Relaxed crystal structures

HgVCl3 (Cmcm), relaxed in r2SCAN+U+rVV10:
{"group": "Cmcm", "cell": {"a": 7.344, "b": 12.04, "c": 5.885}, "sites": [["Hg", "4c", 0, 0.3392, 0.25], ["V", "4a", 0, 0, 0], ["Cl", "4c", 0, 0.8427, 0.25], ["Cl", "8g", 0.2213, 0.0778, 0.25]]}

InVCl3 (P63/mmc), relaxed in r2SCAN+U+rVV10:
{"group": "P6_3/mmc", "cell": {"a": 6.879, "c": 5.949}, "sites": [["In", "2c", "1/3", "2/3", 0.25], ["V", "2a", 0, 0, 0], ["Cl", "6h", 0.8342, 0.6684, 0.25]]}

AgVCl3 (P63/mmc), relaxed in r2SCAN+U+rVV10:
{"group": "P6_3/mmc", "cell": {"a": 6.592, "c": 5.835}, "sites": [["Ag", "2c", "1/3", "2/3", 0.25], ["V", "2a", 0, 0, 0], ["Cl", "6h", 0.8285, 0.657, 0.25]]}
